Relaxed crystal structures

Nd2Ni2Cl (P63/mmc), relaxed in r2SCAN:
{"group": "P6_3/mmc", "cell": {"a": 3.975, "c": 16.29}, "sites": [["Nd", "4e", 0, 0, 0.1136], ["Ni", "4f", "1/3", "2/3", 0.5006], ["Cl", "2c", "1/3", "2/3", 0.25]]}

PuNi2Ge2 (P4/nmm), relaxed in r2SCAN:
{"group": "P4/nmm", "origin": 2, "cell": {"a": 4.114, "c": 9.47}, "sites": [["Pu", "2c", 0.25, 0.25, 0.2475], ["Ni", "2a", 0.75, 0.25, 0], ["Ni", "2c", 0.25, 0.25, 0.6236], ["Ge", "2b", 0.75, 0.25, 0.5], ["Ge", "2c", 0.25, 0.25, 0.8707]]}

PuNi2Ge2 (I4/mmm), relaxed in r2SCAN:
{"group": "I4/mmm", "cell": {"a": 4.076, "c": 9.818}, "sites": [["Pu", "2a", 0, 0, 0], ["Ni", "4d", 0, 0.5, 0.25], ["Ge", "4e", 0, 0, 0.3692]]}

SmNi2Ge2 (I4/mmm), relaxed in r2SCAN:
{"group": "I4/mmm", "cell": {"a": 4.085, "c": 9.774}, "sites": [["Sm", "2a", 0, 0, 0], ["Ni", "4d", 0, 0.5, 0.25], ["Ge", "4e", 0, 0, 0.3686]]}

MgNi2Ge2 (I4/mmm), relaxed in r2SCAN:
{"group": "I4/mmm", "cell": {"a": 3.905, "c": 9.898}, "sites": [["Mg", "2a", 0, 0, 0], ["Ni", "4d", 0, 0.5, 0.25], ["Ge", "4e", 0, 0, 0.3772]]}

KNi2Se2 (I4/mmm), relaxed in r2SCAN:
{"group": "I4/mmm", "cell": {"a": 3.818, "c": 13.838}, "sites": [["K", "2a", 0, 0, 0], ["Ni", "4d", 0, 0.5, 0.25], ["Se", "4e", 0, 0, 0.3542]]}

KNi2Se2 (I4/mmm), relaxed in revTPSS:
{"group": "I4/mmm", "cell": {"a": 3.732, "c": 14.158}, "sites": [["K", "2a", 0, 0, 0], ["Ni", "4d", 0, 0.5, 0.25], ["Se", "4e", 0, 0, 0.3544]]}

Gd2MgNi2 (P4/mbm), relaxed in r2SCAN:
{"group": "P4/mbm", "cell": {"a": 7.399, "c": 3.74}, "sites": [["Gd", "4g", 0.1725, 0.6725, 0], ["Mg", "2b", 0, 0, 0.5], ["Ni", "4h", 0.3803, 0.8803, 0.5]]}

Ba2Ni2I (P-6m2), relaxed in r2SCAN:
{"group": "P-6m2", "cell": {"a": 4.296, "c": 9.505}, "sites": [["Ba", "2g", 0, 0, 0.2156], ["Ni", "1c", "1/3", "2/3", 0], ["Ni", "1e", "2/3", "1/3", 0], ["I", "1d", "1/3", "2/3", 0.5]]}

Gd2Ni2Pb (Cmmm), relaxed in r2SCAN:
{"group": "Cmmm", "cell": {"a": 3.981, "b": 14.269, "c": 3.728}, "sites": [["Gd", "4i", 0, 0.1395, 0], ["Ni", "4j", 0, 0.2983, 0.5], ["Pb", "2c", 0.5, 0, 0.5]]}

Ba2Ni2I (R-3m), relaxed in r2SCAN:
{"group": "R-3m", "cell": {"a": 4.3, "c": 28.448}, "sites": [["Ba", "6c", 0, 0, 0.0719], ["Ni", "6c", 0, 0, 0.3331], ["I", "3b", 0, 0, 0.5]]}
